Relaxed point defects in KPSe2S (Immm)

Each is one defect in a periodic cell, named by the atoms that it adds and removes. Nearby atoms may have rearranged, and its site needn't be the most stable one. Unless it was free, the lattice is the bulk crystal's, which may come from another functional.

One S vacancy (K10P10S9Se20, charge -2), loosely relaxed in r2SCAN+rVV10:
49
Lattice="7.1312 -8.3555 0 7.1312 0 -9.2813 10.6967 4.1777 4.6407" pbc="T T T"
P 10.793 -4.246 -7.818
Se 12.368 0.074 -7.279
Se 12.389 -8.223 -6.851
Se 8.933 -4.154 -6.753
Se 8.965 0.213 -6.822
Se 12.597 -4.157 -6.673
Se 16.225 -4.111 -6.504
P 14.245 0.044 -6.227
P 7.11 -0.257 -5.816
S 7.178 -2.146 -4.655
K 10.735 -1.989 -4.675
S 14.304 -1.641 -4.685
S 14.293 1.538 -4.707
K 10.54 -6.281 -4.606
K 17.98 -1.962 -4.581
S 21.488 -1.649 -4.557
K 10.944 2.096 -4.607
K 17.938 2.071 -4.487
P 7.121 -0.319 -3.582
P 14.266 -0.097 -3.266
Se 8.791 -4.066 -2.574
Se 12.492 -4.124 -2.57
Se 15.976 -4.038 -2.559
Se 5.265 -0.024 -2.538
Se 8.923 0.105 -2.495
Se 19.661 -4.063 -2.443
Se 12.422 -0.052 -2.161
Se 16.06 -0.02 -2.105
Se 1.868 0.007 -2.025
P 10.636 -4.139 -1.477
P 17.774 -4.093 -1.39
K 14.122 -6.234 -0.285
K 7.107 -2.071 -0.191
K 14.158 -2.146 -0.059
K 14.104 2.139 -0.052
S 3.697 -2.636 -0.007
S 10.62 -2.624 0.008
S 10.594 -5.822 0.08
S 17.726 -2.589 0.113
S 10.605 2.593 0.132
K 7.164 -6.198 0.28
P 10.776 -4.251 1.466
P 17.82 -4.219 1.575
Se 15.988 0.022 1.936
Se 8.903 0.143 1.88
Se 12.304 0.072 2.222
Se 12.737 -4.229 2.346
Se 16.102 -4.172 2.836
P 14.239 0.012 3.162

S in place of one P atom (K10P9S11Se20, charge +1), loosely relaxed in r2SCAN+rVV10:
50
Lattice="7.1312 -8.3555 0 7.1312 0 -9.2813 10.6967 4.1777 4.6407" pbc="T T T"
P 10.793 -4.247 -7.791
Se 8.586 -0.079 -7.503
Se 12.252 -0.056 -7.122
Se 16.07 -4.254 -6.798
Se 12.628 -4.257 -6.699
Se 8.971 -4.211 -6.692
S 6.942 -0.098 -6.202
P 14.134 0.001 -6.106
K 17.653 1.9 -4.873
K 17.642 -1.892 -4.771
S 14.24 -6.869 -4.694
S 14.227 1.617 -4.704
K 10.581 1.893 -4.72
K 10.769 -2.085 -4.578
S 7.176 -1.624 -4.638
S 21.478 -1.611 -4.641
S 14.233 -1.499 -4.59
K 10.829 -6.215 -4.405
P 7.192 -0.04 -3.193
P 14.302 0.124 -3.174
Se 19.409 -4.137 -3.028
Se 12.594 -4.093 -2.587
Se 8.926 -4.179 -2.422
Se 16.039 -4.154 -2.397
Se 21.59 -4.153 -2.293
Se 9.046 -0.009 -2.162
Se 16.19 0.133 -2.176
Se 5.385 -0.016 -2.064
Se 12.529 0.136 -1.998
Se 1.888 0.021 -1.862
P 10.813 -4.16 -1.412
P 17.911 -4.15 -1.393
K 7.046 -6.058 -0.112
K 14.309 -6.177 -0.025
S 10.939 -5.743 0.022
S 3.681 -2.666 0.04
S 18.221 -2.597 -0.004
K 7.116 -2.198 -0.006
K 14.312 -2.101 -0.038
S 11.088 2.653 0.001
S 10.882 -2.615 0.054
K 14.38 2.094 0.231
P 10.834 -4.198 1.503
P 18.028 -4.149 1.498
Se 8.771 -0.033 1.969
Se 16.084 -0.045 2.033
Se 12.426 -0.006 2.151
Se 16.076 -4.148 2.352
Se 12.596 -4.172 2.686
P 14.29 -0.031 3.204

Se in place of one P atom (K10P9S10Se21, charge +1), loosely relaxed in r2SCAN+rVV10:
50
Lattice="7.1312 -8.3555 0 7.1312 0 -9.2813 10.6967 4.1777 4.6407" pbc="T T T"
P 10.787 -4.25 -7.789
Se 8.532 -0.063 -7.736
Se 12.22 -0.051 -7.112
Se 16.057 -4.253 -6.769
Se 12.609 -4.261 -6.676
Se 8.948 -4.206 -6.72
Se 6.866 -0.094 -6.275
P 14.113 -0.006 -6.11
K 17.631 1.828 -4.927
K 17.635 -1.904 -4.735
S 14.224 1.611 -4.708
K 10.615 1.899 -4.677
S 14.366 -6.804 -4.624
K 10.79 -2.071 -4.567
S 7.345 -1.65 -4.568
S 21.493 -1.625 -4.63
S 14.225 -1.506 -4.59
K 10.871 -6.203 -4.384
P 7.238 -0.024 -3.193
P 14.288 0.117 -3.176
Se 19.417 -4.134 -3.009
Se 12.603 -4.068 -2.545
Se 16.056 -4.158 -2.375
Se 8.937 -4.14 -2.448
Se 21.597 -4.165 -2.262
Se 16.167 0.127 -2.161
Se 5.368 -0.021 -2.15
Se 9.029 0.023 -2.05
Se 12.501 0.136 -2.022
Se 1.919 0.008 -1.858
P 17.927 -4.154 -1.371
P 10.804 -4.127 -1.4
K 7.053 -5.987 -0.17
K 14.281 -2.114 -0.057
K 14.241 -6.19 -0.034
S 10.891 -5.72 0.02
S 3.7 -2.684 0.028
S 18.253 -2.601 0.015
K 7.089 -2.183 -0.041
S 11.111 2.645 0.016
S 10.846 -2.594 0.077
K 14.393 2.054 0.229
P 10.81 -4.189 1.515
P 18.049 -4.157 1.512
Se 16.072 -0.074 2.016
Se 8.738 -0.045 1.952
Se 12.421 -0.036 2.159
Se 16.098 -4.156 2.361
Se 12.583 -4.176 2.684
P 14.292 -0.058 3.205

P in place of one Se atom (K10P11S10Se19, charge -1), loosely relaxed in r2SCAN+rVV10:
50
Lattice="7.1312 -8.3555 0 7.1312 0 -9.2813 10.6967 4.1777 4.6407" pbc="T T T"
P 10.732 -4.169 -7.819
P 8.956 0.014 -7.344
Se 12.28 0.009 -6.944
Se 8.876 -4.23 -6.771
Se 15.992 -4.151 -6.801
Se 12.513 -4.1 -6.662
P 7.306 0.003 -6.276
P 14.253 -0.008 -6.122
K 10.835 -6.35 -4.689
S 14.483 1.547 -4.653
S 14.319 -6.788 -4.64
K 10.504 -1.981 -4.623
K 17.766 -2.023 -4.589
S 7.178 -1.58 -4.627
S 14.421 -1.562 -4.639
S 21.527 -1.557 -4.638
K 10.501 1.978 -4.627
K 17.801 2.032 -4.531
P 7.124 -0.006 -3.255
P 14.334 0.002 -3.182
Se 19.605 -4.206 -2.74
Se 12.441 -4.137 -2.682
Se 23.099 -4.184 -2.461
Se 8.807 -4.25 -2.406
Se 15.981 -4.162 -2.353
Se 5.238 0.022 -2.193
Se 12.441 0.038 -2.193
Se 8.89 -0.016 -2.019
Se 16.076 -0.045 -1.963
Se 1.732 -0.026 -1.85
P 17.92 -4.181 -1.45
P 10.71 -4.196 -1.443
K 14.199 -6.194 -0.079
K 6.983 -2.155 -0.098
K 14.327 2.226 -0.057
S 10.854 -5.741 0.03
S 3.603 -2.613 -0.009
S 10.813 -2.621 0.007
S 18.129 -2.628 0.012
K 14.155 -2.148 -0.021
S 10.946 2.614 0.009
K 7.055 -6.23 0.1
P 10.746 -4.171 1.488
P 17.904 -4.183 1.476
Se 8.791 -0.027 1.846
Se 15.949 0.024 1.931
Se 12.306 -0.034 2.231
Se 15.939 -4.162 2.319
Se 12.495 -4.173 2.693
P 14.226 -0.004 3.174
